Relaxed structures from a DFT study of an O vacancy holding one H in amorphous InGaZnO4 of low density (5.24 g/cm³)

They can include metastable forms and reference structures, such as a clean host or a free molecule. Learned potentials proposed many of the starting structures, and made any amorphous part.

A periodic cell (Ga24HIn24O95Zn24, charge -1), relaxed in HSE06:
168
Lattice="13.1922 0 0 0 13.1922 0 0 0 13.1922" pbc="T T T"
O 3.647 1.867 0.064
O 9.97 6.82 0.315
Ga 8.199 0.752 0.44
O 12.25 11.749 0.423
O 11.489 2.662 0.469
In 11.534 0.513 0.613
O 2.68 12.667 0.56
Zn 12.916 3.953 0.78
O 7.225 5.44 0.843
O 0.467 0.832 1.018
Ga 9.892 3.36 1.115
O 12.868 5.915 1.222
O 8.478 2.269 1.428
O 1.452 9.83 1.49
Zn 7.169 11.181 1.451
In 0.958 11.875 1.474
Zn 4.327 6.333 1.723
O 5.325 12.106 1.656
O 3.251 4.638 1.777
O 8.325 12.698 1.792
In 4.061 0.574 1.989
Zn 5.713 8.619 2.04
O 2.597 7.322 2.075
In 10.842 6.498 2.155
Zn 1.006 2.115 2.369
O 10.303 4.497 2.491
In 1.452 5.659 2.491
O 10.934 0.378 2.635
Ga 7.412 5.892 2.576
O 0.41 3.862 2.834
Ga 2.471 8.996 2.821
O 4.177 9.583 2.824
O 7.098 9.773 2.767
O 5.442 1.959 2.906
O 2.762 1.865 2.99
Zn 7.315 2.422 2.956
O 5.768 6.715 2.986
Zn 4.048 3.364 3.069
O 8.875 6.934 3.096
O 0.145 11.922 3.378
Ga 9.222 13.149 3.372
O 7.223 4.297 3.512
O 3.161 12.412 3.494
O 11.896 7.509 3.656
In 4.87 11.254 3.736
Ga 12.286 0.136 3.88
Zn 8.215 8.665 3.916
O 0.369 1.443 4.202
O 8.639 1.481 4.262
Zn 10.078 4.588 4.385
O 6.126 12.774 4.392
O 1.319 6.221 4.496
O 1.714 9.242 4.497
Zn 11.4 9.034 4.596
O 9.12 11.758 4.582
O 4.165 4.368 4.676
Zn 5.046 6.063 4.731
In 2.285 0.559 4.773
Zn 5.446 1.287 4.911
Zn 0.742 10.866 4.929
In 0.087 3.409 4.976
O 11.878 4.943 5.016
Ga 12.761 6.506 4.963
Ga 7.183 4.16 5.331
O 9.663 9.163 5.282
O 11.354 0.087 5.401
O 4.247 7.668 5.416
O 7.246 8.114 5.528
O 5.533 10.44 5.607
In 7.291 11.57 5.612
In 2.259 7.657 5.735
O 3.73 1.63 5.754
O 8.878 4.763 5.754
O 12.217 10.274 5.76
Zn 10.633 11.529 5.846
O 6.709 2.508 5.899
Ga 8.242 1.497 6.095
Ga 3.503 3.445 6.122
Ga 5.61 8.681 6.068
O 1.441 12.309 6.069
O 1.699 3.772 6.21
O 6.323 5.552 6.173
Zn 8.099 6.513 6.217
O 0.049 7.44 6.521
O 12.481 2.7 6.816
O 7.68 13.157 6.89
Ga 9.27 9.045 7.066
In 11.381 1.092 7.19
O 9.497 2.193 7.311
O 7.991 10.398 7.449
Zn 12.464 9.138 7.469
O 4.335 3.896 7.665
O 9.073 7.319 7.656
O 2.541 7.19 7.808
O 10.462 12.444 7.754
Zn 0.704 3.424 7.877
Ga 1.252 12.183 7.855
Zn 5.969 4.875 7.967
O 5.544 8.589 7.956
Ga 0.831 6.686 8.148
O 10.666 9.66 8.172
Zn 8.536 12.307 8.338
O 0.37 10.627 8.433
O 13.1 0.185 8.548
O 7.773 4.596 8.636
Ga 9.185 3.419 8.686
Ga 6.832 9.645 8.743
O 2.752 12.502 8.825
O 0.224 5.149 8.863
O 13.034 7.876 9.146
In 11.717 11.57 9.128
O 1.824 2.779 9.296
In 4.15 7.718 9.285
O 10.319 4.787 9.444
O 4.964 5.783 9.502
In 8.788 6.375 9.479
In 3.771 3.82 9.627
O 6.035 11.026 9.603
Zn 2.693 1.025 9.717
O 2.995 9.436 9.677
O 7.994 8.74 9.829
In 4.009 11.238 9.846
Zn 11.889 6.209 9.881
O 4.388 1.853 9.965
Zn 10.032 9.262 10.013
O 9.533 2.296 10.193
In 0.918 9.313 10.202
O 8.496 12.546 10.207
Ga 12.983 0.935 10.304
O 12.443 2.647 10.528
O 10.423 7.344 10.607
O 11.857 10.169 10.616
O 11.454 13.116 10.619
Ga 9.699 0.566 10.829
In 0.81 4.015 10.831
O 2.652 4.843 11.052
O 1.356 0.681 11.232
In 10.819 3.708 11.238
O 7.777 5.998 11.246
O 5.451 8.003 11.182
Zn 6.804 12.142 11.193
O 4.618 12.509 11.396
In 5.746 5.764 11.48
O 12.434 5.267 11.594
In 5.189 1.631 11.798
O 5.14 3.774 11.808
O 1.337 7.847 11.894
In 7.441 9.032 11.877
O 9.494 9.642 11.945
O 0.95 10.534 11.942
O 6.88 0.667 12.392
Ga 10.425 8.145 12.351
Ga 12.301 10.415 12.386
O 9.773 0.598 12.676
O 9.515 4.212 12.717
Zn 13.097 6.87 12.709
O 3.597 9.605 12.67
O 6.632 10.806 12.696
Ga 1.873 1.197 12.93
O 1.3 3.208 12.928
In 3.339 4.149 12.926
Ga 8.546 5.777 12.893
O 4.313 6.254 12.947
Ga 4.796 8.154 12.967
O 12.042 8.659 13.022
Ga 1.827 9.241 12.969
H 7.705 7.845 13.131
In 4.434 11.415 13.143

A periodic cell (Ga24HIn24O95Zn24, charge +1), relaxed in r2SCAN:
168
Lattice="13.1922 0 0 0 13.1922 0 0 0 13.1922" pbc="T T T"
O 3.671 1.849 0.041
Ga 8.208 0.74 0.447
O 11.483 2.683 0.352
O 9.855 6.821 0.382
O 12.3 11.713 0.467
O 2.696 12.649 0.505
In 11.567 0.479 0.573
H 6.352 5.684 0.648
Zn 12.93 3.946 0.744
O 7.274 5.516 0.941
O 0.484 0.827 1.003
Ga 9.903 3.313 1.115
O 12.829 5.916 1.214
O 8.457 2.272 1.429
Zn 7.191 11.179 1.411
O 1.462 9.821 1.487
In 1.015 11.881 1.542
O 5.342 12.085 1.631
O 3.228 4.632 1.776
O 8.324 12.694 1.8
Zn 4.249 6.322 1.869
In 4.085 0.565 1.953
O 2.578 7.321 2.031
Zn 5.841 8.612 2.08
In 10.879 6.487 2.177
Zn 0.997 2.111 2.354
O 10.242 4.49 2.472
In 1.406 5.653 2.484
O 10.939 0.436 2.606
O 4.238 9.525 2.73
O 0.369 3.847 2.798
Ga 7.469 5.94 2.781
Ga 2.498 9 2.804
O 7.176 9.802 2.767
O 5.446 1.966 2.889
O 2.76 1.837 2.953
Zn 7.32 2.375 2.98
O 5.788 6.733 2.985
Zn 4.035 3.335 3.051
O 8.932 6.961 3.166
O 0.115 11.919 3.41
O 3.085 12.339 3.402
Ga 9.246 13.158 3.365
O 7.215 4.283 3.515
O 11.938 7.55 3.642
In 4.855 11.242 3.683
Ga 12.265 0.154 3.88
Zn 8.312 8.764 3.939
O 0.37 1.445 4.195
O 8.639 1.486 4.269
Zn 10.065 4.541 4.38
O 6.096 12.785 4.357
O 1.306 6.209 4.488
O 1.745 9.264 4.473
O 4.12 4.378 4.627
Zn 11.468 9.062 4.61
O 9.144 11.742 4.55
In 2.27 0.512 4.738
Zn 5.02 6.035 4.762
Zn 5.435 1.284 4.91
Zn 0.746 10.86 4.937
In 0.065 3.408 4.969
O 11.855 4.956 4.962
Ga 12.746 6.516 4.962
Ga 7.189 4.13 5.345
O 9.72 9.174 5.296
O 11.308 0.12 5.39
O 4.232 7.665 5.35
O 7.249 8.078 5.43
O 5.531 10.428 5.547
In 7.298 11.569 5.553
O 3.705 1.622 5.71
In 2.241 7.66 5.717
O 8.882 4.739 5.767
O 12.24 10.291 5.813
Zn 10.639 11.538 5.847
O 6.688 2.49 5.915
Ga 5.621 8.665 5.975
Ga 8.239 1.489 6.111
Ga 3.457 3.434 6.065
O 1.448 12.285 6.079
O 1.667 3.796 6.228
O 6.341 5.554 6.153
Zn 8.13 6.524 6.164
O 0.042 7.448 6.522
O 12.424 2.747 6.816
O 7.669 13.136 6.878
Ga 9.33 9.041 7.082
In 11.369 1.098 7.209
O 9.461 2.197 7.353
O 8.016 10.394 7.386
Zn 12.467 9.151 7.503
O 4.37 3.871 7.566
O 9.112 7.294 7.614
O 2.523 7.177 7.79
O 10.463 12.432 7.754
Zn 0.646 3.42 7.888
Zn 6.003 4.829 7.919
O 5.556 8.57 7.865
Ga 1.236 12.187 7.868
Ga 0.802 6.683 8.141
O 10.677 9.652 8.227
Zn 8.546 12.3 8.319
O 13.093 0.201 8.532
O 0.36 10.633 8.512
Ga 6.846 9.631 8.628
Ga 9.174 3.419 8.739
O 7.734 4.607 8.77
O 2.764 12.537 8.8
O 0.226 5.152 8.905
In 4.13 7.728 9.167
O 13.023 7.882 9.163
In 11.688 11.56 9.177
O 1.822 2.8 9.276
O 4.933 5.768 9.381
In 3.702 3.842 9.483
O 10.294 4.789 9.511
In 8.786 6.412 9.48
Zn 2.719 1.039 9.723
O 8.005 8.698 9.723
O 3.035 9.453 9.652
O 6.077 10.915 9.658
In 4.044 11.271 9.783
Zn 11.88 6.174 9.905
O 4.389 1.932 9.971
Zn 9.981 9.255 10.068
O 9.537 2.276 10.223
In 0.99 9.268 10.191
O 8.534 12.481 10.201
Ga 13.003 0.947 10.284
O 12.489 2.672 10.464
O 10.431 7.328 10.627
O 11.636 10.208 10.736
O 11.483 13.134 10.658
Ga 9.706 0.539 10.835
In 0.863 4.039 10.86
O 2.775 4.835 11.089
O 5.395 7.953 11.097
O 1.381 0.674 11.205
Zn 6.84 12.139 11.188
In 10.861 3.637 11.286
In 5.693 5.718 11.309
O 4.654 12.535 11.347
O 7.717 6.343 11.383
O 12.441 5.249 11.636
In 7.243 9.017 11.694
In 5.246 1.641 11.774
O 1.387 7.786 11.907
O 0.961 10.463 11.92
O 5.328 3.78 11.992
O 9.216 9.41 12.087
O 6.915 0.633 12.372
Ga 10.407 8.087 12.376
Ga 12.33 10.389 12.425
O 9.778 0.574 12.683
O 9.421 4.135 12.693
Zn 13.103 6.865 12.703
O 6.601 10.791 12.675
Ga 8.592 5.715 12.843
O 3.659 9.512 12.771
Ga 1.888 1.168 12.909
O 1.32 3.203 12.911
In 3.411 4.064 12.955
Ga 4.927 8.135 12.963
O 12.016 8.618 13.036
Ga 1.859 9.188 12.986
O 4.674 6.235 13.128
In 4.436 11.414 13.095

A periodic cell (Ga24HIn24O95Zn24, charge +1), relaxed in HSE06:
168
Lattice="13.1922 0 0 0 13.1922 0 0 0 13.1922" pbc="T T T"
O 3.668 1.836 0.043
Ga 8.21 0.748 0.439
O 11.488 2.669 0.388
O 9.89 6.753 0.352
O 12.294 11.713 0.443
O 2.681 12.645 0.527
In 11.559 0.475 0.59
H 6.351 5.71 0.624
Zn 12.935 3.933 0.766
O 7.265 5.528 0.918
O 0.474 0.823 1.003
Ga 9.909 3.31 1.12
O 12.846 5.908 1.222
O 8.46 2.273 1.423
Zn 7.193 11.187 1.397
O 1.464 9.827 1.475
In 0.983 11.874 1.514
O 5.329 12.088 1.622
O 3.224 4.63 1.764
Zn 4.238 6.322 1.844
O 8.329 12.702 1.791
In 4.083 0.554 1.976
O 2.57 7.317 2.05
Zn 5.839 8.622 2.078
In 10.873 6.471 2.167
Zn 1.007 2.094 2.366
O 10.259 4.483 2.478
In 1.411 5.649 2.493
O 10.949 0.402 2.616
O 4.235 9.532 2.74
O 7.18 9.808 2.749
O 0.394 3.84 2.813
Ga 7.459 5.94 2.76
Ga 2.5 9.004 2.796
O 5.444 1.958 2.893
O 2.767 1.827 2.958
Zn 7.32 2.377 2.973
O 5.778 6.725 2.963
Zn 4.032 3.332 3.057
O 8.922 6.964 3.109
O 0.143 11.925 3.398
O 3.138 12.358 3.448
Ga 9.247 13.143 3.363
O 7.22 4.29 3.506
O 11.907 7.51 3.656
In 4.878 11.238 3.683
Ga 12.281 0.144 3.883
Zn 8.297 8.743 3.924
O 0.385 1.433 4.207
O 8.65 1.474 4.263
Zn 10.104 4.533 4.393
O 6.111 12.775 4.362
O 1.309 6.223 4.486
O 1.755 9.258 4.468
O 4.116 4.383 4.63
Zn 11.436 9.04 4.606
O 9.149 11.739 4.563
In 2.283 0.504 4.756
Zn 5.035 6.04 4.764
Zn 5.44 1.275 4.914
Zn 0.75 10.855 4.934
In 0.088 3.388 4.979
O 11.887 4.929 4.988
Ga 12.753 6.5 4.968
Ga 7.205 4.134 5.331
O 9.697 9.131 5.306
O 11.335 0.11 5.396
O 4.236 7.656 5.386
O 7.216 8.035 5.386
O 5.559 10.425 5.537
In 7.306 11.582 5.564
O 3.707 1.625 5.708
O 8.887 4.761 5.745
In 2.247 7.662 5.706
O 12.235 10.274 5.789
O 6.713 2.493 5.895
Zn 10.652 11.54 5.854
Ga 5.628 8.669 5.978
Ga 8.253 1.49 6.101
Ga 3.465 3.435 6.067
O 1.448 12.279 6.087
O 1.677 3.793 6.228
O 6.34 5.526 6.162
Zn 8.111 6.525 6.183
O 0.039 7.443 6.522
O 12.446 2.72 6.815
O 7.681 13.145 6.874
Ga 9.325 9.041 7.093
In 11.382 1.089 7.203
O 9.48 2.193 7.343
O 8.02 10.397 7.381
Zn 12.467 9.163 7.504
O 4.359 3.857 7.583
O 9.027 7.318 7.662
O 2.52 7.211 7.786
O 10.48 12.433 7.761
Zn 0.649 3.438 7.889
Zn 6.001 4.802 7.927
O 5.581 8.587 7.869
Ga 1.23 12.194 7.874
Ga 0.806 6.697 8.134
O 10.678 9.641 8.218
Zn 8.555 12.317 8.319
O 13.096 0.207 8.537
O 0.352 10.644 8.537
Ga 6.846 9.672 8.641
Ga 9.181 3.4 8.736
O 7.747 4.584 8.759
O 2.759 12.546 8.796
O 0.238 5.17 8.901
In 4.157 7.733 9.141
O 13.047 7.899 9.17
In 11.688 11.565 9.19
O 1.813 2.805 9.287
O 4.92 5.765 9.389
In 3.684 3.84 9.488
O 10.299 4.78 9.505
In 8.791 6.372 9.49
O 3.071 9.46 9.64
O 6.061 11.007 9.58
Zn 2.727 1.043 9.739
O 7.99 8.792 9.779
In 4.047 11.295 9.761
Zn 11.887 6.183 9.907
O 4.387 1.954 10.003
Zn 9.942 9.259 10.071
O 9.55 2.278 10.223
In 1.053 9.247 10.174
O 8.529 12.515 10.197
Ga 13.008 0.956 10.286
O 12.493 2.677 10.492
O 10.41 7.33 10.615
O 11.487 13.153 10.642
Ga 9.715 0.544 10.84
O 11.499 10.272 10.764
In 0.861 4.035 10.871
O 2.77 4.809 11.101
O 5.4 7.962 11.077
O 1.379 0.681 11.211
Zn 6.82 12.168 11.164
In 10.863 3.646 11.274
In 5.672 5.724 11.312
O 4.627 12.533 11.344
O 7.71 6.28 11.355
O 12.447 5.254 11.622
In 7.23 9.035 11.741
In 5.25 1.673 11.794
O 1.4 7.792 11.911
O 0.912 10.441 11.88
O 5.317 3.797 12.025
O 9.174 9.357 12.2
O 6.91 0.66 12.371
Ga 10.392 8.061 12.376
Ga 12.29 10.38 12.405
O 9.786 0.573 12.687
O 9.434 4.112 12.688
Zn 13.113 6.865 12.71
O 6.588 10.823 12.652
Ga 8.588 5.686 12.825
O 3.642 9.54 12.759
Ga 1.887 1.157 12.917
O 1.32 3.197 12.918
Ga 4.906 8.156 12.929
In 3.395 4.04 12.96
O 12.007 8.607 13.004
Ga 1.846 9.21 12.972
O 4.671 6.267 13.11
In 4.43 11.431 13.089

A periodic cell (Ga24HIn24O95Zn24, charge +1), relaxed in r2SCAN:
168
Lattice="13.1922 0 0 0 13.1922 0 0 0 13.1922" pbc="T T T"
In 4.739 11.292 0.037
O 11.442 2.705 0.219
O 9.977 6.841 0.426
O 12.366 11.733 0.405
Ga 8.189 0.491 0.536
In 11.57 0.483 0.546
O 2.644 12.683 0.454
Zn 12.92 3.993 0.683
O 7.15 5.743 0.884
O 0.445 0.893 1.022
Ga 9.837 3.261 1.069
O 12.994 5.947 1.187
O 8.445 2.127 1.422
O 1.447 9.892 1.573
In 1.067 11.989 1.643
O 5.321 12.277 1.721
In 3.978 0.653 1.846
O 3.336 4.669 1.762
Zn 4.455 6.37 1.761
O 8.497 12.575 1.971
In 11.047 6.388 2.163
O 2.762 7.331 2.158
Zn 0.93 2.195 2.358
O 10.392 4.373 2.401
In 1.532 5.689 2.527
O 4.333 9.664 2.53
Zn 8.856 10.743 2.542
O 10.963 0.64 2.573
H 10.544 10.194 2.633
Ga 7.427 5.89 2.657
O 7.797 9.201 2.673
O 0.393 3.942 2.825
Ga 2.612 9.039 2.776
O 2.704 1.888 2.936
Zn 7.23 2.373 2.895
O 5.374 1.923 2.988
Zn 5.993 8.825 2.983
Zn 4.025 3.359 3.074
O 5.824 6.82 3.085
O 2.831 12.36 3.321
O 9.038 6.515 3.364
O 0.002 11.984 3.398
Ga 9.354 0.177 3.48
O 7.045 4.256 3.453
O 11.874 7.691 3.567
In 4.678 11.414 3.606
Ga 12.235 0.255 3.872
Zn 11.273 9.503 3.964
O 0.302 1.55 4.23
Zn 8.614 8.286 4.157
O 8.491 1.557 4.321
Zn 9.951 4.766 4.275
O 9.024 11.745 4.437
O 1.225 6.377 4.48
O 1.96 9.396 4.479
O 3.973 4.429 4.638
In 2.197 0.607 4.715
Zn 5 5.989 4.757
O 5.663 12.73 4.809
O 11.775 5.157 4.9
Ga 12.656 6.746 4.941
O 5.892 10.049 4.886
Zn 0.773 10.901 4.851
Zn 5.311 1.385 5.017
In 13.139 3.569 4.954
O 11.034 0.184 5.224
Ga 7.128 4.095 5.273
O 4.31 7.662 5.372
O 9.87 9.176 5.351
O 12.206 10.355 5.518
In 7.224 11.576 5.542
In 2.285 7.716 5.682
O 3.548 1.722 5.765
O 8.849 4.533 5.755
O 7.516 7.991 5.793
Zn 10.565 11.481 5.752
O 6.586 2.526 6.012
Ga 5.782 8.552 5.975
O 1.413 12.344 6.031
Ga 3.317 3.532 6.115
Ga 8.154 1.554 6.175
O 1.543 3.96 6.232
O 6.332 5.517 6.157
Zn 8.224 6.253 6.418
O 13.189 7.575 6.564
O 12.36 2.751 6.767
O 7.671 13.13 6.841
Ga 9.216 8.93 7.04
In 11.293 1.098 7.106
Zn 12.284 9.264 7.15
O 7.967 10.4 7.326
O 9.402 2.146 7.444
O 4.279 3.928 7.599
O 10.434 12.404 7.618
O 2.507 7.181 7.729
O 9.278 7.187 7.701
O 5.472 8.726 7.803
Ga 1.187 12.229 7.81
Zn 0.581 3.425 7.871
Zn 5.984 4.76 7.924
Ga 0.768 6.717 8.129
O 10.62 9.636 8.165
O 0.266 10.638 8.321
Zn 8.527 12.293 8.284
O 13.027 0.213 8.471
Ga 6.793 9.731 8.618
Ga 9.155 3.371 8.825
O 7.737 4.595 8.778
O 0.176 5.152 8.844
O 2.658 12.475 8.861
In 4.15 7.653 9.029
In 11.603 11.565 9.088
O 1.821 2.807 9.235
O 5.015 5.723 9.437
O 13.167 7.763 9.41
In 8.813 6.358 9.546
O 6.011 11.119 9.46
In 3.758 3.813 9.573
O 10.28 4.73 9.584
O 7.92 8.693 9.637
Zn 2.652 1.036 9.69
O 3.043 9.405 9.69
Zn 11.913 6.144 9.93
In 3.997 11.272 9.883
O 4.359 1.847 9.978
Zn 9.991 9.204 10.017
In 0.955 9.437 9.972
Ga 12.933 0.96 10.23
O 8.545 12.422 10.165
O 9.463 2.25 10.327
O 12.436 2.694 10.399
O 10.46 7.293 10.605
O 11.649 10.231 10.65
O 11.429 13.129 10.593
In 0.845 4.012 10.806
Ga 9.655 0.498 10.871
O 5.176 7.902 11.004
O 2.718 4.88 11.068
Zn 6.856 12.012 11.143
O 1.3 0.694 11.172
In 10.833 3.613 11.355
In 5.755 5.702 11.445
O 7.72 6.515 11.463
O 4.645 12.472 11.46
In 7.246 8.8 11.635
O 12.517 5.271 11.672
In 5.232 1.513 11.777
O 0.944 10.462 11.782
O 5.234 3.741 11.871
O 9.249 9.305 11.998
O 1.835 7.765 12.228
Ga 3.748 7.822 12.223
Ga 12.316 10.442 12.338
O 6.91 0.485 12.422
Ga 10.504 8.049 12.352
O 6.524 10.522 12.411
O 9.75 0.423 12.717
O 9.341 4.194 12.705
Zn 0.104 6.872 12.659
O 12.186 8.596 12.843
O 3.65 9.563 12.848
Ga 1.839 1.15 12.879
O 1.304 3.199 12.884
In 3.368 4.072 12.937
Ga 8.568 5.805 13.005
O 4.406 6.3 13.007
Ga 1.815 9.46 13.041
O 3.644 1.871 13.191

A periodic cell (Ga24HIn24O95Zn24, charge +1), relaxed in HSE06:
168
Lattice="13.1922 0 0 0 13.1922 0 0 0 13.1922" pbc="T T T"
O 3.64 1.858 0.002
O 11.434 2.7 0.22
O 9.993 6.794 0.409
O 12.364 11.735 0.389
Ga 8.192 0.489 0.523
O 2.61 12.695 0.462
In 11.561 0.479 0.558
Zn 12.917 3.982 0.701
O 7.16 5.74 0.881
O 0.422 0.901 1.022
Ga 9.836 3.263 1.064
O 12.999 5.939 1.191
O 8.457 2.116 1.416
O 1.449 9.904 1.554
In 1.036 11.989 1.619
O 5.284 12.259 1.681
In 3.966 0.638 1.848
O 3.315 4.669 1.758
Zn 4.429 6.369 1.764
O 8.495 12.561 1.952
In 11.043 6.373 2.15
O 2.737 7.329 2.171
Zn 0.937 2.185 2.373
O 10.404 4.366 2.396
In 1.519 5.689 2.535
Zn 8.867 10.721 2.516
O 10.966 0.604 2.582
O 4.324 9.646 2.571
H 10.552 10.164 2.629
Ga 7.422 5.872 2.652
O 7.774 9.21 2.698
O 0.4 3.938 2.833
Ga 2.596 9.043 2.771
O 2.708 1.874 2.934
Zn 7.232 2.368 2.887
O 5.372 1.918 2.96
Zn 5.98 8.795 2.999
Zn 4.019 3.352 3.07
O 5.816 6.792 3.084
O 9.038 6.497 3.338
O 2.872 12.366 3.343
O 0.035 12.008 3.399
Ga 9.343 0.155 3.456
O 7.065 4.245 3.461
O 11.883 7.654 3.554
In 4.702 11.412 3.586
Ga 12.245 0.26 3.879
Zn 11.26 9.459 3.985
O 0.315 1.548 4.241
Zn 8.601 8.255 4.152
O 8.506 1.534 4.31
Zn 9.967 4.779 4.279
O 9.059 11.732 4.439
O 1.232 6.369 4.492
O 1.935 9.376 4.474
O 3.991 4.409 4.644
In 2.204 0.594 4.715
O 5.739 12.728 4.732
Zn 5.012 5.978 4.78
O 11.794 5.139 4.914
Ga 12.662 6.731 4.94
O 5.873 10.068 4.919
Zn 0.772 10.903 4.855
Zn 5.327 1.364 4.994
In 13.151 3.558 4.964
O 11.076 0.204 5.251
Ga 7.147 4.084 5.278
O 4.308 7.645 5.402
O 9.892 9.058 5.362
O 12.193 10.361 5.515
In 7.247 11.564 5.522
O 3.566 1.698 5.747
In 2.29 7.714 5.674
O 8.854 4.552 5.755
O 7.472 7.96 5.751
Zn 10.599 11.526 5.765
O 6.61 2.507 5.992
Ga 5.771 8.563 5.983
O 1.418 12.343 6.038
Ga 3.333 3.505 6.108
Ga 8.171 1.537 6.162
O 1.56 3.921 6.225
O 6.33 5.478 6.176
Zn 8.196 6.26 6.425
O 13.182 7.576 6.559
O 12.36 2.763 6.773
O 7.688 13.114 6.818
In 11.31 1.112 7.12
Ga 9.236 8.926 7.052
Zn 12.275 9.268 7.147
O 7.983 10.386 7.297
O 9.408 2.136 7.442
O 4.274 3.906 7.604
O 10.46 12.417 7.638
O 2.504 7.231 7.737
O 9.189 7.202 7.748
O 5.495 8.731 7.816
Ga 1.182 12.258 7.814
Zn 0.575 3.463 7.874
Zn 5.983 4.732 7.943
Ga 0.768 6.752 8.129
O 10.626 9.634 8.167
Zn 8.543 12.307 8.273
O 0.265 10.67 8.358
O 13.037 0.246 8.467
Ga 6.803 9.77 8.604
Ga 9.155 3.352 8.831
O 7.739 4.567 8.8
O 0.191 5.191 8.847
O 2.664 12.511 8.843
In 4.172 7.665 9.023
In 11.604 11.563 9.109
O 1.804 2.828 9.249
O 4.992 5.72 9.448
O 13.185 7.811 9.406
O 6.018 11.193 9.378
In 3.719 3.829 9.555
O 10.283 4.716 9.587
In 8.823 6.313 9.567
Zn 2.664 1.058 9.712
O 7.917 8.787 9.67
O 3.094 9.447 9.665
In 4.027 11.323 9.82
Zn 11.926 6.166 9.942
In 1.035 9.444 9.937
O 4.357 1.901 10.015
Zn 9.934 9.215 10.036
Ga 12.942 0.98 10.225
O 8.549 12.448 10.153
O 9.476 2.246 10.331
O 12.443 2.708 10.423
O 10.444 7.297 10.602
O 11.443 13.152 10.575
O 11.489 10.297 10.701
In 0.846 4.016 10.83
Ga 9.672 0.496 10.871
O 5.165 7.902 10.999
O 2.728 4.847 11.095
Zn 6.853 12.037 11.109
O 1.3 0.713 11.174
In 10.833 3.611 11.355
O 7.698 6.49 11.446
O 4.63 12.494 11.425
In 5.728 5.695 11.454
In 7.22 8.794 11.639
O 12.531 5.285 11.664
O 0.899 10.433 11.747
In 5.242 1.553 11.797
O 5.26 3.752 11.963
O 9.188 9.246 12.086
O 1.846 7.782 12.223
Ga 3.754 7.843 12.235
Ga 12.282 10.432 12.329
O 6.486 10.532 12.342
O 6.901 0.5 12.421
Ga 10.485 8.033 12.357
O 9.758 0.409 12.715
O 9.342 4.185 12.696
Zn 0.108 6.884 12.674
O 12.163 8.594 12.832
O 3.638 9.585 12.85
Ga 1.826 1.154 12.886
O 1.304 3.195 12.896
In 3.369 4.046 12.955
Ga 8.56 5.793 12.99
O 4.415 6.331 13.012
Ga 1.805 9.478 13.02
In 4.733 11.315 13.173
